Relaxed surfaces of Ca2Pt6As3 (P-62m)

Miller indices refer to the conventional cell with roughly a = 7.4 Å, c = 4.3 Å. A slab's termination, or an adsorbate's site, needn't be the most stable one. Unless it was free, the lattice is the bulk crystal's, which may come from another functional.

A (10-10) slab (6 As, 4 Ca and 12 Pt atoms), relaxed in r2SCAN with the first 8 atoms held:
22
Lattice="4.3229 0 0 0 7.3826 0 0 0 26.1561" pbc="T T F"
Pt 0 4.48 11.247
Pt 2.161 2.58 11.807
Ca 0 0 12.012
As 2.161 5.06 12.253
As 2.161 1.369 13.904
Ca 0 3.691 14.144
Pt 2.161 6.271 14.35
Pt 0 0.788 14.909
As 2.161 5.102 7.411
Ca 0 7.344 7.935
Pt 2.161 2.815 8.395
Pt 0 4.468 8.424
Pt 2.161 5.91 9.826
Pt 0 2.106 9.857
As 2.161 0.918 9.974
As 2.161 4.609 16.182
Pt 2.161 2.219 16.33
Pt 0 5.797 16.299
Pt 0 0.777 17.733
Pt 2.161 6.507 17.761
Ca 0 3.653 18.221
As 2.161 1.41 18.745

A (10-10) slab (12 As, 8 Ca and 24 Pt atoms), relaxed in r2SCAN:
44
Lattice="4.3229 0 0 0 14.7652 0 0 0 27.807" pbc="T T F"
As 2.161 12.356 7.218
Pt 0 13.213 7.723
Pt 2.161 10.056 7.774
Pt 0 0.868 8.99
Pt 0 7.828 9.013
Pt 2.161 13.784 9.395
Ca 0 11.015 9.538
Ca 0 3.951 9.581
Pt 2.161 6.218 9.713
As 2.161 8.721 9.73
As 2.161 1.489 9.798
As 2.161 12.409 11.452
As 2.161 4.908 11.641
Ca 0 14.727 11.7
Pt 2.161 9.897 11.847
Ca 0 7.337 11.864
Pt 2.161 2.42 12.029
Pt 0 4.296 12.531
Pt 0 11.853 12.506
As 2.161 0.769 13.904
Pt 0 1.955 13.904
Pt 2.161 5.963 13.904
As 2.161 8.387 13.904
Pt 0 9.522 13.904
Pt 2.161 13.116 13.904
Pt 0 4.296 15.276
Pt 0 11.853 15.301
Pt 2.161 2.42 15.778
Ca 0 7.337 15.943
Pt 2.161 9.897 15.96
Ca 0 14.727 16.107
As 2.161 4.908 16.166
As 2.161 12.409 16.355
As 2.161 1.489 18.009
Pt 2.161 6.218 18.094
As 2.161 8.721 18.077
Ca 0 3.951 18.226
Ca 0 11.015 18.269
Pt 2.161 13.784 18.412
Pt 0 0.868 18.817
Pt 0 7.828 18.794
Pt 2.161 10.056 20.033
Pt 0 13.213 20.084
As 2.161 12.356 20.589

A (11-20) slab (9 As, 6 Ca and 18 Pt atoms), relaxed in r2SCAN with the first 11 atoms held:
33
Lattice="4.3229 0 0 0 12.787 0 0 0 24.9823" pbc="T T F"
Pt 2.161 4.468 11.201
Pt 2.161 8.319 11.201
Pt 2.161 0 11.558
Pt 0 6.394 11.667
As 2.161 2.371 12.412
As 2.161 10.416 12.412
As 2.161 6.394 12.828
Pt 0 1.366 12.993
Pt 0 11.421 12.993
Ca 0 4.262 13.781
Ca 0 8.525 13.781
Pt 2.161 1.869 7.779
Pt 2.161 10.918 7.779
Pt 0 0 7.958
As 2.161 4.142 8.301
As 2.161 8.645 8.301
As 2.161 0 9.18
Pt 2.161 6.394 9.18
Pt 0 4.789 9.351
Pt 0 7.998 9.351
Ca 0 2.095 10.082
Ca 0 10.692 10.082
Pt 2.161 1.971 14.883
Pt 2.161 10.816 14.883
Pt 0 0 15.342
Pt 2.161 6.394 15.269
As 2.161 4.056 16.209
As 2.161 8.731 16.209
Pt 0 5.039 16.524
Pt 0 7.748 16.524
As 2.161 0 16.623
Ca 0 2.19 17.094
Ca 0 10.597 17.094

A (0001) slab (9 As, 6 Ca and 18 Pt atoms), relaxed in r2SCAN with the first 11 atoms held:
33
Lattice="7.3826 0 0 -3.6913 6.3935 0 0 0 25.8273" pbc="T T F"
Pt 1.577 0 11.833
Pt -0.788 1.366 11.833
Ca 3.691 2.131 11.833
Ca 0 4.262 11.833
Pt 2.903 5.028 11.833
As 2.738 0 13.994
Pt 5.159 0 13.994
Pt 1.112 1.925 13.994
As -1.369 2.371 13.994
As 2.322 4.022 13.994
Pt -2.58 4.468 13.994
Ca 3.691 2.131 7.505
Ca 0 4.262 7.505
Pt 1.547 0 7.565
Pt -0.774 1.34 7.565
Pt 2.918 5.053 7.565
As 2.689 0 9.622
As -1.344 2.328 9.622
As 2.347 4.065 9.622
Pt 5.057 0 9.857
Pt 1.163 2.014 9.857
Pt -2.528 4.379 9.857
Pt 1.613 0 16.173
Pt -0.806 1.397 16.173
Ca 3.691 2.131 16.153
Ca 0 4.262 16.153
Pt 2.885 4.997 16.173
Pt 5.157 0 18.083
Pt 1.113 1.928 18.083
Pt -2.578 4.466 18.083
As 2.731 0 18.413
As -1.366 2.365 18.413
As 2.326 4.028 18.413

A (11-21) slab (12 As, 8 Ca and 24 Pt atoms), relaxed in r2SCAN with the first 22 atoms held:
44
Lattice="8.5551 0 0 -1.001 8.4963 0 0 0 25.2402" pbc="T T F"
Pt 5.729 4.389 10.317
Pt 3.688 6.204 10.317
Pt 4.236 1.867 10.358
Pt 1.358 4.425 10.358
Pt 6.42 7.221 10.63
Ca 7.554 2.082 10.917
Ca 1.183 7.746 10.917
As 7.824 5.231 11.279
As 4.279 8.382 11.279
As 2.095 2.356 11.595
Pt 3.688 4.148 12.116
Pt 6.874 0.164 13.124
Pt -0.641 6.846 13.124
Pt 6.42 4.323 13.166
Pt 3.542 6.882 13.166
Pt 1.05 1.181 13.437
Ca 4.369 1.706 13.724
Ca 1.183 4.538 13.724
As 7.465 2.343 14.086
As 1.453 7.688 14.086
As 4.279 4.813 14.403
Pt 5.873 6.605 14.923
Pt 3.461 1.844 7.584
Pt 1.426 3.653 7.584
Pt 7.815 2.108 7.954
Pt 1.18 8.008 7.954
Ca 7.554 5.25 8.142
Ca 4.331 8.117 8.142
Pt 4.105 4.617 8.188
As 5.583 2.731 8.266
As 2.059 5.864 8.266
As 7.412 8.337 8.707
Pt 1.478 1.662 9.368
Pt 6.603 0.866 15.931
Pt 0.088 6.659 15.931
Pt 2.636 0.87 15.973
Pt 0.555 2.719 15.973
Pt 3.214 3.615 16.147
Ca 6.574 4.106 16.452
Ca 3.309 7.009 16.452
As 4.621 1.73 16.951
As 1.177 4.792 16.951
As 6.435 7.237 17.192
Pt 0.427 0.48 17.312

A (31-40) slab (18 As, 12 Ca and 36 Pt atoms), relaxed in r2SCAN with the first 27 atoms held:
66
Lattice="4.3229 0 0 0 26.6183 0 0 0 27.2043" pbc="T T F"
Pt 2.161 0.506 11.248
Pt 2.161 11.372 11.953
Ca 0 20.476 12.01
Pt 0 17.474 12.056
As 2.161 2.807 12.277
As 2.161 13.722 12.535
Ca 0 5.119 12.601
Pt 0 14.85 12.814
Pt 2.161 22.93 12.83
Pt 0 9.651 12.934
Pt 2.161 7.673 13.021
As 2.161 25.445 12.993
Pt 2.161 18.539 13.726
Ca 0 1.024 13.783
Pt 0 24.64 13.829
As 2.161 9.973 14.05
As 2.161 20.889 14.308
Ca 0 12.285 14.375
Pt 2.161 3.479 14.603
Pt 0 22.016 14.587
Pt 0 16.818 14.707
As 2.161 5.994 14.766
Pt 2.161 14.839 14.794
Pt 2.161 25.705 15.5
Pt 0 5.188 15.603
Ca 0 8.19 15.557
As 2.161 17.14 15.823
As 2.161 4.07 7.409
Pt 0 3.723 8.475
Ca 0 6.562 8.491
Pt 2.161 23.804 8.697
As 2.161 26.153 8.667
Pt 2.161 2.005 8.76
Pt 0 0.466 9.308
As 2.161 11.2 9.387
Pt 0 22.058 9.393
Pt 2.161 8.724 9.723
Pt 2.161 20.137 9.796
Pt 2.161 4.267 10.215
Pt 0 10.342 10.204
Ca 0 13.266 10.379
As 2.161 22.346 10.541
As 2.161 6.543 10.844
Ca 0 24.672 10.826
Pt 0 2.56 11.123
Pt 0 7.708 11.062
As 2.161 18.264 11.199
Pt 2.161 15.858 11.442
Ca 0 19.469 15.932
As 2.161 1.415 15.966
Pt 0 2.539 16.327
Pt 2.161 22.35 16.257
Pt 2.161 10.669 16.425
Pt 0 23.983 16.571
As 2.161 13.189 16.662
Ca 0 15.211 17.006
Pt 0 12.295 17.199
Pt 2.161 6.32 17.284
As 2.161 24.386 17.692
Ca 0 0.036 17.765
As 2.161 8.667 17.923
Pt 2.161 2.8 17.964
Pt 0 9.689 17.996
Pt 0 4.377 18.343
Ca 0 7.041 19.287
As 2.161 4.846 19.412

A (21-30) slab (15 As, 10 Ca and 30 Pt atoms), relaxed in r2SCAN with the first 22 atoms held:
55
Lattice="4.3229 0 0 0 19.5325 0 0 0 27.6747" pbc="T T F"
Pt 0 6.881 11.593
Pt 2.161 14.927 12.343
As 2.161 1.913 12.382
As 2.161 17.417 12.734
Pt 2.161 10.472 12.837
Ca 0 4.186 12.915
Pt 0 16.539 13.494
Pt 2.161 6.691 13.565
As 2.161 12.76 13.63
Ca 0 0 13.721
Pt 0 8.669 13.658
Pt 0 13.857 14.01
Pt 2.161 2.37 14.76
As 2.161 8.889 14.798
As 2.161 4.86 15.15
Ca 0 11.161 15.332
Pt 2.161 17.448 15.254
Pt 0 3.982 15.91
As 2.161 0.203 16.046
Pt 2.161 13.666 15.982
Ca 0 6.976 16.137
Pt 0 15.645 16.075
As 2.161 3.581 7.641
Pt 2.161 16.144 8.306
As 2.161 18.489 8.445
Pt 0 3.137 8.683
Pt 2.161 1.403 8.775
Pt 0 14.323 8.834
Ca 0 5.961 8.922
Pt 2.161 12.4 9.047
Pt 0 19.353 9.209
As 2.161 14.527 10.01
Pt 2.161 7.944 10.307
As 2.161 10.394 10.269
Pt 2.161 3.516 10.463
Ca 0 16.812 10.484
Pt 0 9.545 11
Pt 2.161 19.24 11.1
Pt 0 1.736 11.219
As 2.161 5.723 11.302
Ca 0 12.526 11.292
Pt 0 1.3 16.434
Pt 2.161 9.367 17.22
As 2.161 15.902 17.33
Ca 0 18.179 17.564
Pt 2.161 4.955 17.689
As 2.161 11.857 17.699
Pt 2.161 1.43 18.124
Pt 0 10.91 18.141
Ca 0 13.831 18.214
As 2.161 7.242 18.528
Pt 0 2.986 18.582
Pt 0 8.247 18.709
As 2.161 3.352 19.714
Ca 0 5.527 19.785

A (20-21) slab (30 As, 20 Ca and 60 Pt atoms), relaxed in r2SCAN with the first 36 atoms held:
110
Lattice="11.3689 0 0 -4.794 13.9652 0 0 0 27.8715" pbc="T T F"
Ca 0.89 4.208 11.794
Ca -1.507 11.191 11.794
As 9.108 4.574 12.029
As 6.711 11.557 12.029
Pt 9.662 2.142 12.388
Pt 7.265 9.124 12.388
Pt 7.087 0.766 12.651
Pt 4.69 7.748 12.651
Pt 4.209 0.27 12.913
Pt 1.812 7.252 12.913
As 3.153 2.53 13.272
As 0.756 9.513 13.272
Ca 0.89 0.306 13.507
Ca -1.507 7.288 13.507
Pt 5.551 2.739 13.749
Pt 3.154 9.722 13.749
As 9.108 0.231 13.936
Pt 7.497 4.924 13.936
As 6.711 7.214 13.936
Pt 5.1 11.907 13.936
Pt -0.995 4.395 14.123
Pt -3.392 11.378 14.123
Ca 4.178 5.337 14.364
Ca 1.781 12.32 14.364
As 1.026 5.703 14.599
As -1.371 12.685 14.599
Pt 1.581 3.27 14.958
Pt -0.816 10.253 14.958
Pt 10.374 1.894 15.221
Pt 7.977 8.877 15.221
Pt 7.497 1.398 15.484
Pt 5.1 8.381 15.484
As 6.441 3.658 15.842
As 4.044 10.641 15.842
Ca 4.178 1.434 16.078
Ca 1.781 8.417 16.078
As 8.003 0.409 7.932
As 5.729 7.399 7.864
Pt 7.036 12.544 8.034
Pt 6.367 5.097 8.238
Pt 4.384 12.283 8.23
Ca 3.393 5.027 8.378
As -2.088 11.902 8.419
Ca 1.034 12.022 8.425
Pt 10.305 0.776 8.526
As 0.197 4.98 8.635
Pt 7.958 7.251 8.766
Pt 3.598 2.194 9.042
Pt 0.931 2.74 9.07
Ca 8.881 3.43 9.086
Pt 1.408 9.285 9.22
Pt -1.314 9.804 9.181
Ca 6.715 10.011 9.223
As 3.555 10.294 9.282
As 5.737 3.167 9.395
Pt 4.096 7.88 9.609
Pt 6.399 0.82 9.685
Pt 1.434 6.64 9.878
Pt -1.069 13.553 9.885
Pt -1.288 6.053 10.326
Pt -3.695 13.176 10.576
As -0.179 1.342 10.724
As -2.505 8.32 10.715
Ca 4.162 13.189 10.932
Ca 6.508 6.126 10.98
Pt 2.261 1.597 11.234
As 3.398 6.132 11.299
Pt -0.116 8.446 11.258
Pt 4.265 3.858 11.417
As 0.959 13.078 11.352
Pt 7.087 3.242 11.481
Pt 4.661 10.268 11.469
Pt 1.905 10.868 11.491
Pt 8.848 3.854 16.379
Pt -0.695 6.083 16.435
Pt 6.456 10.88 16.395
Pt -3.078 13.033 16.42
As 1.049 1.381 16.51
Pt 2.383 5.429 16.607
As -1.359 8.429 16.583
Pt -0.086 12.455 16.634
Ca 7.544 6.502 16.903
Ca 5.04 13.477 16.934
As 4.373 6.752 17.13
As 1.975 13.784 17.151
Pt 2.296 11.305 17.333
Pt 4.786 4.238 17.56
Pt 2.276 3.005 17.948
Pt -0.049 10.028 18.024
Pt -0.562 2.337 18.162
Pt -2.918 9.408 18.291
As -1.453 4.614 18.472
Ca 5.038 9.455 18.638
As 7.368 11.643 18.557
Pt 0.824 5.161 18.741
Pt 2.591 7.234 18.714
Pt -1.667 12.142 18.75
Pt 4.998 0.214 18.779
Ca 7.316 2.853 18.767
Pt 5.681 6.548 19.14
As 4.245 2.446 19.22
Pt 3.038 13.871 19.336
As 1.852 9.374 19.404
Ca 1.662 0.553 19.454
Ca -0.692 7.526 19.491
Pt 8.249 5.762 19.632
Pt 5.475 12.671 19.631
Pt 3.242 11.225 19.875
As 9.845 1.063 19.954
As 7.414 7.999 19.994
